Relaxed structures from a DFT study of Ru(EtCp)2 adsorbed on bare θ-TaN(0001), ending in Ta

They can include metastable forms and reference structures, such as a clean host or a free molecule. Learned potentials proposed many of the starting structures, and made any amorphous part.

A slab (C14H18N36RuTa48), relaxed in r2SCAN+rVV10 with the first 36 atoms held:
117
Lattice="10.1499 0 0 -5.0749 8.79 0 0 0 33" pbc="T T F"
Ta 0 0 5
Ta 5.075 0 5
Ta 2.537 1.465 5
Ta 7.612 1.465 5
Ta 0 2.93 5
Ta 5.075 2.93 5
Ta -2.537 4.395 5
Ta 2.537 4.395 5
Ta 0 5.86 5
Ta 5.075 5.86 5
Ta -2.537 7.325 5
Ta 2.537 7.325 5
N 3.383 0 6.44
N 8.458 0 6.44
N 0.846 1.465 6.44
N 5.921 1.465 6.44
N -1.692 2.93 6.44
N 3.383 2.93 6.44
N 0.846 4.395 6.44
N 5.921 4.395 6.44
N -1.692 5.86 6.44
N 3.383 5.86 6.44
N -4.229 7.325 6.44
N 0.846 7.325 6.44
Ta 0 0 7.88
Ta 5.075 0 7.88
Ta 2.537 1.465 7.88
Ta 7.612 1.465 7.88
Ta 0 2.93 7.88
Ta 5.075 2.93 7.88
Ta -2.537 4.395 7.88
Ta 2.537 4.395 7.88
Ta 0 5.86 7.88
Ta 5.075 5.86 7.88
Ta -2.537 7.325 7.88
Ta 2.537 7.325 7.88
N 8.456 0.003 9.324
N 0.843 1.465 9.317
N 5.921 1.466 9.328
N 3.386 2.93 9.323
N 8.453 2.928 9.327
N 0.847 4.396 9.319
N 5.919 4.395 9.335
N -1.695 5.857 9.325
N 3.391 5.86 9.326
N 0.848 7.323 9.32
N 5.918 7.319 9.328
N -1.693 8.787 9.316
Ta 2.536 1.467 10.749
Ta 7.606 1.464 10.779
Ta -0.005 2.937 10.758
Ta 5.073 2.93 10.783
Ta 2.543 4.399 10.762
Ta 7.607 4.392 10.78
Ta 0.001 5.86 10.76
Ta 5.081 5.853 10.796
Ta -2.54 7.322 10.763
Ta 2.543 7.326 10.765
Ta 0 8.786 10.755
Ta 5.074 8.788 10.761
N 3.374 0.008 12.158
N 8.459 0.007 12.179
N 5.907 1.449 12.207
N 0.839 1.474 12.155
N 3.369 2.933 12.169
N 8.455 2.92 12.193
N 0.858 4.406 12.177
N 5.925 4.377 12.24
N -1.69 5.86 12.194
N 3.397 5.862 12.209
N 0.854 7.316 12.17
N 5.918 7.316 12.197
Ta 10.101 0.037 13.616
Ta 2.487 1.457 13.604
Ta 0.04 2.921 13.618
Ta 2.551 4.407 13.625
Ta 0.051 5.876 13.631
Ta -2.555 7.327 13.64
Ta 2.56 7.308 13.624
Ta -0.061 8.772 13.622
Ta 7.622 1.476 13.738
Ta 4.998 2.864 13.692
Ta -2.458 4.356 13.678
Ta 5.125 5.844 13.759
C -1.673 5.873 15.3
C 5.46 1.147 15.494
H 5.126 0.018 15.633
H 7.74 0.703 15.622
H -0.715 6.348 15.665
C -2.999 6.666 15.661
H 2.674 1.724 15.814
C 6.88 1.405 15.929
Ru 6.446 3.553 15.886
H -2.866 7.76 15.851
C -1.852 4.604 16.132
H -0.946 4.037 16.325
C 4.738 2.076 16.434
H 2.895 4.189 16.368
H 3.849 6.958 16.503
H 4.947 8.339 16.598
C 3.254 2.081 16.685
C 6.531 5.961 16.789
C 2.685 3.419 17.121
C -2.783 4.9 17.198
C 4.51 7.514 17.176
C 6.918 1.958 17.259
H 1.604 3.358 17.256
H 3.047 1.321 17.453
C 5.593 2.367 17.547
C 5.583 6.61 17.757
H 7.781 2.01 17.908
H 3.906 7.954 17.973
H 3.134 3.754 18.059
H 7.417 4.521 18.212
H 5.119 5.823 18.359
H 5.258 2.823 18.469
H -3.948 7.197 18.451

A slab (C14H18N36RuTa48), relaxed in r2SCAN+rVV10 with the first 36 atoms held:
117
Lattice="10.1499 0 0 -5.0749 8.79 0 0 0 33" pbc="T T F"
Ta 0 0 5
Ta 5.075 0 5
Ta 2.537 1.465 5
Ta 7.612 1.465 5
Ta 0 2.93 5
Ta 5.075 2.93 5
Ta -2.537 4.395 5
Ta 2.537 4.395 5
Ta 0 5.86 5
Ta 5.075 5.86 5
Ta -2.537 7.325 5
Ta 2.537 7.325 5
N 3.383 0 6.44
N 8.458 0 6.44
N 0.846 1.465 6.44
N 5.921 1.465 6.44
N -1.692 2.93 6.44
N 3.383 2.93 6.44
N 0.846 4.395 6.44
N 5.921 4.395 6.44
N -1.692 5.86 6.44
N 3.383 5.86 6.44
N -4.229 7.325 6.44
N 0.846 7.325 6.44
Ta 0 0 7.88
Ta 5.075 0 7.88
Ta 2.537 1.465 7.88
Ta 7.612 1.465 7.88
Ta 0 2.93 7.88
Ta 5.075 2.93 7.88
Ta -2.537 4.395 7.88
Ta 2.537 4.395 7.88
Ta 0 5.86 7.88
Ta 5.075 5.86 7.88
Ta -2.537 7.325 7.88
Ta 2.537 7.325 7.88
N 3.381 0.005 9.321
N 8.458 0.005 9.329
N 0.843 1.462 9.33
N 5.926 1.462 9.325
N 3.381 2.925 9.32
N 8.457 2.924 9.33
N 0.842 4.393 9.324
N 5.928 4.392 9.316
N -1.692 5.857 9.324
N 3.383 5.86 9.311
N -4.231 7.331 9.32
N 0.841 7.325 9.319
Ta 2.537 4.394 10.748
Ta 5.082 5.864 10.745
Ta 5.073 0.002 10.767
Ta 10.146 0.002 10.786
Ta 2.529 1.465 10.778
Ta 7.612 1.462 10.795
Ta -0.002 2.927 10.779
Ta 5.084 2.925 10.758
Ta -2.531 4.388 10.773
Ta -0.003 5.861 10.77
Ta -2.54 7.33 10.762
Ta 2.533 7.327 10.751
N 3.401 5.861 12.133
N 3.369 0.02 12.2
N 0.831 1.45 12.224
N 5.913 1.455 12.195
N 3.397 2.917 12.159
N 8.457 2.926 12.227
N 0.86 4.41 12.191
N 5.94 4.397 12.172
N -1.706 5.865 12.184
N -4.226 7.322 12.174
N 0.831 7.323 12.172
N 3.37 8.767 12.22
Ta 5.015 0.013 13.649
Ta 5.08 2.924 13.614
Ta 0.014 3.02 13.644
Ta 2.679 4.381 13.61
Ta 5.107 5.837 13.582
Ta 2.506 7.235 13.596
Ta -2.555 7.343 13.617
Ta 2.51 1.492 13.696
Ta -2.554 4.43 13.678
Ta -0.035 5.891 13.677
Ta 5.022 8.737 13.739
Ta 7.59 1.404 13.783
C 1.674 3.7 15.446
C 3.131 8.425 15.383
C 0.351 4.441 15.523
H 2.555 4.512 15.543
H 0.563 5.622 15.559
H 2.615 7.401 15.587
H -2.601 5.277 15.702
H 0.301 8.522 15.736
Ru -0.196 1.864 15.875
C 7.319 0.739 15.973
H 7.166 3.556 16.197
H 5.164 7.687 16.155
C 4.44 8.499 16.172
C 5.955 0.318 16.497
C 1.695 2.759 16.588
C 7.413 4.56 16.552
H 5.361 1.211 16.71
C -0.284 3.953 16.764
H 2.582 2.207 16.875
C 8.17 1.318 17.045
H 6.54 4.961 17.071
C 9.275 0.477 17.355
C -1.477 4.582 17.401
C 0.622 3.095 17.458
H 1.425 7.244 17.488
H -1.226 5.631 17.619
C 0.89 8.174 17.708
H 7.767 2.033 17.754
H -0.131 7.912 17.995
H 9.858 0.442 18.266
H -1.662 4.102 18.366
H 0.487 2.757 18.477
H 1.377 8.644 18.565

A slab (C14H18N36RuTa48), relaxed in r2SCAN+rVV10 with the first 36 atoms held:
117
Lattice="10.1499 0 0 -5.0749 8.79 0 0 0 33" pbc="T T F"
Ta 0 0 5
Ta 5.075 0 5
Ta 2.537 1.465 5
Ta 7.612 1.465 5
Ta 0 2.93 5
Ta 5.075 2.93 5
Ta -2.537 4.395 5
Ta 2.537 4.395 5
Ta 0 5.86 5
Ta 5.075 5.86 5
Ta -2.537 7.325 5
Ta 2.537 7.325 5
N 3.383 0 6.44
N 8.458 0 6.44
N 0.846 1.465 6.44
N 5.921 1.465 6.44
N -1.692 2.93 6.44
N 3.383 2.93 6.44
N 0.846 4.395 6.44
N 5.921 4.395 6.44
N -1.692 5.86 6.44
N 3.383 5.86 6.44
N -4.229 7.325 6.44
N 0.846 7.325 6.44
Ta 0 0 7.88
Ta 5.075 0 7.88
Ta 2.537 1.465 7.88
Ta 7.612 1.465 7.88
Ta 0 2.93 7.88
Ta 5.075 2.93 7.88
Ta -2.537 4.395 7.88
Ta 2.537 4.395 7.88
Ta 0 5.86 7.88
Ta 5.075 5.86 7.88
Ta -2.537 7.325 7.88
Ta 2.537 7.325 7.88
N 8.45 0.001 9.318
N 0.844 1.466 9.309
N 5.92 1.466 9.329
N 3.389 2.935 9.323
N 8.451 2.935 9.328
N 0.847 4.4 9.325
N 5.923 4.395 9.337
N -1.692 5.853 9.331
N 3.386 5.856 9.328
N 0.842 7.322 9.325
N 5.919 7.315 9.321
N -1.688 8.786 9.314
Ta 2.542 1.465 10.734
Ta 5.071 8.785 10.738
Ta 7.604 1.47 10.773
Ta -0.001 2.94 10.751
Ta 5.08 2.93 10.785
Ta 2.541 4.394 10.777
Ta 7.609 4.395 10.802
Ta -0.004 5.86 10.781
Ta 5.075 5.852 10.788
Ta -2.534 7.32 10.756
Ta 2.535 7.324 10.763
Ta 0 8.788 10.768
N 3.38 0.009 12.148
N 0.842 1.456 12.12
N 8.453 0.009 12.162
N 5.923 1.444 12.21
N 3.378 2.921 12.183
N 8.453 2.931 12.214
N 0.861 4.402 12.204
N -1.692 5.859 12.21
N 3.374 5.855 12.205
N -4.231 7.336 12.163
N 0.84 7.322 12.205
N 5.932 4.404 12.266
Ta 10.101 0.055 13.566
Ta 2.486 1.418 13.575
Ta 0.046 2.877 13.573
Ta 2.521 7.314 13.614
Ta -2.599 7.366 13.625
Ta 5.056 0.003 13.67
Ta 7.679 1.453 13.678
Ta 5.041 2.883 13.671
Ta 2.575 4.393 13.684
Ta 0.023 5.863 13.69
Ta 5.077 5.918 13.723
Ta -2.515 4.396 13.773
H -0.725 4.269 14.481
C 3.491 2.389 15.356
C 4.817 1.608 15.513
C -3.503 6.674 15.526
H -2.946 7.772 15.519
H 2.617 1.653 15.556
H 4.615 0.484 15.682
H 7.409 0.407 15.82
H -0.791 6.442 15.797
C -1.303 5.456 15.914
H 8.119 2.066 15.979
Ru 5.469 4.423 15.987
H 4.552 7.324 16.082
C -2.687 5.654 16.254
C 5.378 6.646 16.28
C 3.521 3.452 16.402
C 7.741 1.189 16.534
H 0.46 4.35 16.512
C 5.474 2.242 16.697
H 2.638 4.023 16.672
C -0.548 4.553 16.869
H -1.059 3.595 16.996
H 8.597 0.763 17.06
C 4.547 3.115 17.341
C 6.592 1.586 17.437
C 6.805 5.287 17.48
C 5.54 5.935 17.516
H 6.2 0.681 17.928
H -0.473 5.032 17.854
H 6.94 2.247 18.236
H 7.238 4.695 18.274
H 4.842 5.946 18.341
H 4.6 3.42 18.379

A slab (C14H18N36RuTa48), relaxed in r2SCAN+rVV10 with the first 36 atoms held:
117
Lattice="10.1499 0 0 -5.0749 8.79 0 0 0 33" pbc="T T F"
Ta 0 0 5
Ta 5.075 0 5
Ta 2.537 1.465 5
Ta 7.612 1.465 5
Ta 0 2.93 5
Ta 5.075 2.93 5
Ta -2.537 4.395 5
Ta 2.537 4.395 5
Ta 0 5.86 5
Ta 5.075 5.86 5
Ta -2.537 7.325 5
Ta 2.537 7.325 5
N 3.383 0 6.44
N 8.458 0 6.44
N 0.846 1.465 6.44
N 5.921 1.465 6.44
N -1.692 2.93 6.44
N 3.383 2.93 6.44
N 0.846 4.395 6.44
N 5.921 4.395 6.44
N -1.692 5.86 6.44
N 3.383 5.86 6.44
N -4.229 7.325 6.44
N 0.846 7.325 6.44
Ta 0 0 7.88
Ta 5.075 0 7.88
Ta 2.537 1.465 7.88
Ta 7.612 1.465 7.88
Ta 0 2.93 7.88
Ta 5.075 2.93 7.88
Ta -2.537 4.395 7.88
Ta 2.537 4.395 7.88
Ta 0 5.86 7.88
Ta 5.075 5.86 7.88
Ta -2.537 7.325 7.88
Ta 2.537 7.325 7.88
N 8.456 0.001 9.32
N 0.843 1.468 9.319
N 5.919 1.462 9.322
N 3.385 2.93 9.32
N 8.456 2.931 9.329
N 0.845 4.395 9.324
N 5.923 4.393 9.328
N -1.692 5.856 9.33
N 3.386 5.86 9.32
N -4.229 7.324 9.322
N 0.845 7.322 9.323
N -1.693 8.788 9.322
Ta -0.003 0.004 10.76
Ta 2.534 1.467 10.761
Ta 7.608 1.464 10.77
Ta -0.003 2.934 10.772
Ta 5.077 2.926 10.769
Ta -2.537 4.392 10.788
Ta 2.541 4.396 10.764
Ta 0.003 5.859 10.773
Ta 5.079 5.859 10.768
Ta -2.539 7.328 10.768
Ta 2.539 7.322 10.764
Ta -0.003 8.785 10.769
N 3.371 0.005 12.172
N 5.904 1.438 12.184
N 0.838 1.478 12.176
N 3.383 2.928 12.17
N 8.452 2.927 12.201
N 0.858 4.396 12.182
N 5.926 4.387 12.198
N -1.691 5.86 12.219
N 3.402 5.861 12.18
N -4.235 7.34 12.168
N 0.853 7.316 12.181
N 3.379 8.785 12.169
Ta 10.123 0.04 13.62
Ta 7.579 1.419 13.632
Ta 2.519 1.488 13.625
Ta 5.043 2.886 13.637
Ta 2.596 4.388 13.63
Ta 5.107 5.873 13.644
Ta 2.568 7.328 13.636
Ta -2.558 7.358 13.65
Ta -0.007 2.953 13.66
Ta -2.546 4.412 13.726
Ta 0.043 5.861 13.676
Ta -0.032 8.753 13.654
H 6.741 2.885 14.683
C -0.698 4.486 15.301
C -3.371 5.949 15.266
C -1.027 7.051 15.49
H 5.755 5.984 15.725
H -1.008 2.452 15.985
C -0.373 5.786 15.992
C -2.464 6.836 15.984
H -0.579 7.929 15.983
C -0.57 3.411 16.277
H 7.112 1.543 16.535
H 1.528 3.164 16.602
H 0.485 5.865 16.649
H -2.845 7.554 16.705
Ru -2.166 4.82 16.795
H 5.204 3.759 17.047
C 0.617 3.295 17.203
C 7.193 1.653 17.625
C 6.054 3.983 17.68
H 0.514 2.411 17.837
H 0.757 4.165 17.846
H 5.101 1.162 17.91
H 8.172 1.258 17.909
C 7.109 3.096 17.997
H 1.114 8.561 17.961
H 5.737 6.137 18.166
C 6.078 0.817 18.255
C 6.347 5.251 18.265
C -2.091 3.839 18.797
C -2.574 5.16 18.981
H -1.182 3.432 19.213
H 6.097 0.876 19.346
H -2.105 5.946 19.552

A slab (C14H18N36RuTa48), relaxed in rev-vdW-DF2 with the first 36 atoms held:
117
Lattice="10.1844 0 0 -5.0922 8.8199 0 0 0 33.1122" pbc="T T F"
Ta 0 0 5.017
Ta 5.092 0 5.017
Ta 2.546 1.47 5.017
Ta 7.638 1.47 5.017
Ta 0 2.94 5.017
Ta 5.092 2.94 5.017
Ta -2.546 4.41 5.017
Ta 2.546 4.41 5.017
Ta 0 5.88 5.017
Ta 5.092 5.88 5.017
Ta -2.546 7.35 5.017
Ta 2.546 7.35 5.017
N 3.394 0 6.462
N 8.487 0 6.462
N 0.849 1.47 6.462
N 5.941 1.47 6.462
N -1.698 2.94 6.462
N 3.395 2.94 6.462
N 0.849 4.41 6.462
N 5.941 4.41 6.462
N -1.698 5.88 6.462
N 3.394 5.88 6.462
N -4.243 7.35 6.462
N 0.849 7.35 6.462
Ta 0 0 7.907
Ta 5.092 0 7.907
Ta 2.546 1.47 7.907
Ta 7.638 1.47 7.907
Ta 0 2.94 7.907
Ta 5.092 2.94 7.907
Ta -2.546 4.41 7.907
Ta 2.546 4.41 7.907
Ta 0 5.88 7.907
Ta 5.092 5.88 7.907
Ta -2.546 7.35 7.907
Ta 2.546 7.35 7.907
N 0.846 1.471 9.35
N -1.699 8.817 9.348
N 8.484 0.003 9.356
N 5.941 1.471 9.359
N 3.398 2.941 9.354
N 8.482 2.938 9.358
N 0.85 4.411 9.351
N 5.939 4.41 9.365
N -1.7 5.878 9.356
N 3.403 5.88 9.358
N 0.851 7.348 9.351
N 5.938 7.344 9.359
Ta 2.545 1.472 10.787
Ta 7.632 1.469 10.813
Ta -0.004 2.948 10.794
Ta 5.09 2.94 10.818
Ta 2.552 4.415 10.8
Ta 7.633 4.408 10.815
Ta 0 5.881 10.796
Ta 5.098 5.873 10.832
Ta -2.549 7.348 10.799
Ta 2.551 7.351 10.803
Ta 0 8.816 10.792
Ta 5.091 8.819 10.797
N 3.385 0.007 12.201
N 8.485 0.008 12.218
N 0.842 1.478 12.194
N 5.926 1.453 12.246
N 3.379 2.944 12.212
N 8.484 2.93 12.23
N 0.859 4.422 12.218
N -1.698 5.882 12.234
N 0.855 7.343 12.213
N 5.937 7.342 12.237
N 5.946 4.391 12.279
N 3.411 5.881 12.25
Ta 2.492 1.461 13.647
Ta 10.138 0.031 13.66
Ta 0.04 2.928 13.661
Ta 5.02 2.871 13.731
Ta -2.475 4.369 13.717
Ta 2.56 4.421 13.671
Ta 0.048 5.895 13.674
Ta -2.568 7.348 13.685
Ta 2.565 7.339 13.671
Ta -0.062 8.808 13.669
Ta 7.658 1.489 13.771
Ta 5.137 5.865 13.796
C -1.667 5.874 15.346
C 5.428 1.166 15.556
H 5.083 0.029 15.691
H 7.708 0.679 15.652
H -0.697 6.352 15.71
C -2.986 6.672 15.713
H 2.659 1.773 15.887
Ru 6.461 3.566 15.943
H -2.848 7.778 15.888
C 6.86 1.408 15.964
C -1.85 4.6 16.18
H -0.942 4.018 16.365
H 2.891 4.24 16.42
C 4.727 2.094 16.515
H 3.884 6.961 16.572
H 4.975 8.361 16.653
C 3.243 2.125 16.771
C 6.578 5.976 16.851
C 2.69 3.477 17.197
C 4.548 7.529 17.244
C 6.929 1.958 17.302
C -2.773 4.904 17.257
H 1.603 3.428 17.357
H 3.019 1.365 17.548
C 5.607 2.379 17.616
C 5.636 6.636 17.825
H 7.807 1.989 17.946
H 3.939 7.972 18.047
H 3.163 3.831 18.128
H 7.472 4.525 18.279
H 5.18 5.851 18.449
H -3.919 7.242 18.51
H 5.289 2.837 18.552

A slab (C14H18N36RuTa48), relaxed in vdW-DF2 with the first 36 atoms held:
117
Lattice="10.427 0 0 -5.2135 9.03 0 0 0 33.9009" pbc="T T F"
Ta 0 0 5.136
Ta 5.214 0 5.136
Ta 2.606 1.505 5.136
Ta 7.82 1.505 5.136
Ta 0 3.01 5.136
Ta 5.214 3.01 5.136
Ta -2.606 4.515 5.136
Ta 2.606 4.515 5.136
Ta 0 6.02 5.136
Ta 5.213 6.02 5.136
Ta -2.606 7.525 5.136
Ta 2.606 7.525 5.136
N 3.475 0 6.616
N 8.689 0 6.616
N 0.869 1.505 6.616
N 6.083 1.505 6.616
N -1.738 3.01 6.616
N 3.475 3.01 6.616
N 0.869 4.515 6.616
N 6.083 4.515 6.616
N -1.738 6.02 6.616
N 3.475 6.02 6.616
N -4.345 7.525 6.616
N 0.869 7.525 6.616
Ta 0 0 8.095
Ta 5.214 0 8.095
Ta 2.606 1.505 8.095
Ta 7.82 1.505 8.095
Ta 0 3.01 8.095
Ta 5.214 3.01 8.095
Ta -2.606 4.515 8.095
Ta 2.606 4.515 8.095
Ta 0 6.02 8.095
Ta 5.213 6.02 8.095
Ta -2.606 7.525 8.095
Ta 2.606 7.525 8.095
N 8.686 0.003 9.577
N 0.866 1.505 9.57
N 6.083 1.506 9.581
N 3.478 3.009 9.573
N 8.684 3.008 9.582
N 0.867 4.517 9.572
N 6.084 4.514 9.586
N -1.741 6.018 9.581
N 3.48 6.021 9.575
N 0.869 7.524 9.573
N 6.083 7.52 9.579
N -1.738 9.025 9.572
Ta 2.605 1.503 11.043
Ta 2.61 4.52 11.05
Ta 0.002 0 11.054
Ta 7.815 1.504 11.078
Ta -0.007 3.017 11.052
Ta 5.212 3.007 11.074
Ta 7.816 4.515 11.082
Ta -0.002 6.024 11.059
Ta 5.221 6.015 11.078
Ta -2.607 7.521 11.067
Ta 2.609 7.527 11.057
Ta 0 9.026 11.057
N 8.697 0.003 12.503
N 0.87 1.512 12.475
N 6.061 1.496 12.525
N 3.452 3.013 12.475
N 8.687 2.999 12.52
N 0.877 4.529 12.494
N -1.741 6.035 12.535
N 3.483 6.02 12.504
N -4.343 7.521 12.521
N 0.873 7.519 12.497
N -1.743 9.024 12.499
N 6.083 4.499 12.565
Ta 5.174 0.026 14.02
Ta 2.548 1.501 13.97
Ta 0.052 2.993 13.989
Ta 2.602 4.511 13.991
Ta 0.078 6.038 14.02
Ta 2.629 7.512 13.994
Ta 5.189 9.007 13.994
Ta 7.922 1.535 14.11
Ta 5.131 2.941 14.057
Ta -2.538 4.527 14.082
Ta 5.181 5.98 14.062
Ta -2.633 7.551 14.073
C -1.509 6.11 15.904
C 5.535 1.198 16.019
H 5.277 0.063 16.12
H 7.793 0.772 16.105
H -0.405 6.253 16.111
Ru 6.581 3.729 16.175
C 6.979 1.502 16.373
H 2.764 1.757 16.386
C -2.352 7.242 16.432
H -2.065 8.286 16.373
C -2.012 4.902 16.697
H -1.251 4.196 17.011
C 4.805 2.033 17.051
H 2.882 4.141 17.2
C 3.313 2.006 17.308
C -3.251 6.779 17.399
H 4.333 6.858 17.417
C -3.058 5.377 17.601
C 7.052 2.116 17.688
H -4.29 8.623 17.665
C 2.714 3.303 17.882
H 3.103 1.175 17.998
H 1.636 3.191 18.027
C 5.717 2.428 18.062
C -4.203 7.656 18.174
H 7.937 2.209 18.301
C 4.815 7.049 18.378
H 7.122 4.908 18.545
H 3.161 3.557 18.847
H 4.865 6.103 18.924
H 4.186 7.738 18.948
H 5.429 2.918 18.982
H -3.76 7.86 19.159

A slab (C14H18N36RuTa48), relaxed in rev-vdW-DF2 with the first 36 atoms held:
117
Lattice="10.1844 0 0 -5.0922 8.8199 0 0 0 33.1122" pbc="T T F"
Ta 0 0 5.017
Ta 5.092 0 5.017
Ta 2.546 1.47 5.017
Ta 7.638 1.47 5.017
Ta 0 2.94 5.017
Ta 5.092 2.94 5.017
Ta -2.546 4.41 5.017
Ta 2.546 4.41 5.017
Ta 0 5.88 5.017
Ta 5.092 5.88 5.017
Ta -2.546 7.35 5.017
Ta 2.546 7.35 5.017
N 3.394 0 6.462
N 8.487 0 6.462
N 0.849 1.47 6.462
N 5.941 1.47 6.462
N -1.698 2.94 6.462
N 3.395 2.94 6.462
N 0.849 4.41 6.462
N 5.941 4.41 6.462
N -1.698 5.88 6.462
N 3.394 5.88 6.462
N -4.243 7.35 6.462
N 0.849 7.35 6.462
Ta 0 0 7.907
Ta 5.092 0 7.907
Ta 2.546 1.47 7.907
Ta 7.638 1.47 7.907
Ta 0 2.94 7.907
Ta 5.092 2.94 7.907
Ta -2.546 4.41 7.907
Ta 2.546 4.41 7.907
Ta 0 5.88 7.907
Ta 5.092 5.88 7.907
Ta -2.546 7.35 7.907
Ta 2.546 7.35 7.907
N 8.485 0.001 9.352
N 0.847 1.474 9.351
N 5.939 1.467 9.354
N 3.397 2.94 9.352
N 8.485 2.941 9.359
N 0.848 4.41 9.355
N 5.943 4.408 9.359
N -1.698 5.877 9.36
N 3.398 5.88 9.352
N -4.244 7.35 9.353
N 0.848 7.348 9.354
N -1.698 8.819 9.353
Ta -0.002 0.005 10.798
Ta 2.544 1.472 10.798
Ta 7.634 1.469 10.806
Ta -0.003 2.943 10.807
Ta 5.094 2.936 10.806
Ta 2.551 4.412 10.801
Ta 7.639 4.407 10.822
Ta 0.003 5.879 10.807
Ta 5.097 5.879 10.804
Ta 2.547 7.348 10.801
Ta -2.547 7.352 10.802
Ta -0.002 8.815 10.805
N 3.383 0.003 12.213
N 5.924 1.443 12.227
N 0.841 1.484 12.218
N 3.395 2.939 12.212
N 8.481 2.938 12.241
N 0.86 4.413 12.223
N 5.947 4.402 12.239
N 3.413 5.882 12.221
N 0.855 7.339 12.222
N -4.247 7.365 12.21
N 3.391 8.816 12.212
N -1.697 5.878 12.256
Ta 10.158 0.037 13.668
Ta 7.607 1.428 13.675
Ta 2.528 1.493 13.67
Ta 5.064 2.9 13.681
Ta -0.007 2.968 13.698
Ta 2.602 4.401 13.676
Ta 0.036 5.877 13.715
Ta 5.125 5.894 13.687
Ta -2.563 7.376 13.687
Ta 2.576 7.353 13.68
Ta -0.031 8.786 13.697
Ta -2.548 4.43 13.765
H 6.77 2.9 14.746
C -3.371 5.958 15.315
C -0.708 4.497 15.351
C -1.03 7.076 15.532
H 5.776 6.002 15.766
C -0.377 5.804 16.039
C -2.469 6.866 16.028
H -0.574 7.961 16.025
H -1.029 2.459 16.053
C -0.578 3.423 16.339
H 7.084 1.552 16.618
H 1.524 3.122 16.644
H 0.486 5.885 16.703
H -2.86 7.598 16.742
Ru -2.177 4.846 16.857
H 5.208 3.801 17.126
C 0.618 3.298 17.257
C 7.19 1.673 17.714
C 6.07 4.023 17.756
H 0.499 2.429 17.923
H 0.797 4.187 17.877
H 8.181 1.273 17.98
H 5.093 1.187 18.06
C 7.122 3.124 18.074
H 1.097 8.605 18.098
H 5.77 6.194 18.238
C 6.38 5.297 18.335
C 6.087 0.843 18.384
C -2.096 3.868 18.865
C -2.567 5.199 19.047
H -1.185 3.45 19.285
H 6.136 0.914 19.481
H -2.087 5.987 19.62

A slab (C14H18N36RuTa48), relaxed in vdW-DF2 with the first 36 atoms held:
117
Lattice="10.427 0 0 -5.2135 9.03 0 0 0 33.9009" pbc="T T F"
Ta 0 0 5.136
Ta 5.214 0 5.136
Ta 2.606 1.505 5.136
Ta 7.82 1.505 5.136
Ta 0 3.01 5.136
Ta 5.214 3.01 5.136
Ta -2.606 4.515 5.136
Ta 2.606 4.515 5.136
Ta 0 6.02 5.136
Ta 5.213 6.02 5.136
Ta -2.606 7.525 5.136
Ta 2.606 7.525 5.136
N 3.475 0 6.616
N 8.689 0 6.616
N 0.869 1.505 6.616
N 6.083 1.505 6.616
N -1.738 3.01 6.616
N 3.475 3.01 6.616
N 0.869 4.515 6.616
N 6.083 4.515 6.616
N -1.738 6.02 6.616
N 3.475 6.02 6.616
N -4.345 7.525 6.616
N 0.869 7.525 6.616
Ta 0 0 8.095
Ta 5.214 0 8.095
Ta 2.606 1.505 8.095
Ta 7.82 1.505 8.095
Ta 0 3.01 8.095
Ta 5.214 3.01 8.095
Ta -2.606 4.515 8.095
Ta 2.606 4.515 8.095
Ta 0 6.02 8.095
Ta 5.213 6.02 8.095
Ta -2.606 7.525 8.095
Ta 2.606 7.525 8.095
N 8.687 0 9.574
N 0.867 1.508 9.573
N 6.08 1.502 9.575
N 3.477 3.01 9.574
N 8.687 3.011 9.582
N 0.868 4.516 9.579
N 6.085 4.513 9.582
N -1.738 6.017 9.585
N 3.478 6.02 9.574
N -4.344 7.524 9.576
N 0.868 7.522 9.578
N -1.739 9.028 9.576
Ta -0.002 0.004 11.055
Ta 2.604 1.507 11.055
Ta 7.816 1.504 11.061
Ta -0.003 3.015 11.065
Ta 5.216 3.006 11.062
Ta 2.611 4.517 11.059
Ta 7.821 4.512 11.085
Ta 0.002 6.019 11.071
Ta 5.22 6.02 11.062
Ta -2.608 7.526 11.064
Ta 2.608 7.522 11.059
Ta -0.004 9.022 11.061
N 3.46 0 12.496
N 0.86 1.523 12.501
N 6.065 1.476 12.506
N 3.477 3.009 12.494
N 8.682 3.01 12.527
N 0.877 4.522 12.511
N 6.091 4.508 12.527
N 3.499 6.021 12.505
N -4.345 7.539 12.496
N 0.873 7.507 12.511
N 3.47 9.027 12.493
N -1.741 6.015 12.556
Ta 10.4 0.041 13.996
Ta 7.797 1.444 13.999
Ta 2.587 1.527 13.999
Ta -0.003 3.032 14.026
Ta 5.167 2.967 14.008
Ta 2.665 4.507 14.004
Ta 5.231 6.032 14.017
Ta 2.635 7.527 14.01
Ta -2.622 7.567 14.03
Ta -0.019 9.015 14.014
Ta -2.611 4.534 14.106
Ta 0.043 6.015 14.07
H 6.925 2.957 15.028
C -3.451 6.094 15.703
C -0.735 4.587 15.79
C -1.1 7.173 15.992
H 5.958 6.127 16.151
C -2.558 6.989 16.428
H -1.027 2.546 16.49
C -0.409 5.905 16.454
H -0.657 8.045 16.481
C -0.596 3.505 16.768
H 7.04 1.623 17.12
H 0.437 5.997 17.123
H -2.953 7.709 17.139
H 1.494 3.161 17.174
Ru -2.254 4.917 17.322
C 0.577 3.379 17.738
H 5.295 3.946 17.672
C 7.2 1.723 18.199
C 6.164 4.126 18.289
H 0.755 4.277 18.331
H 8.185 1.298 18.413
H 0.408 2.544 18.424
C 7.186 3.182 18.585
H 0.942 8.883 18.604
H 5.111 1.28 18.672
H 5.931 6.286 18.843
C 6.105 0.899 18.921
C 6.511 5.377 18.905
C 8.172 3.874 19.402
C -2.689 5.213 19.621
H -1.37 3.42 19.819
H 6.225 0.939 20.007
H -2.187 5.964 20.21
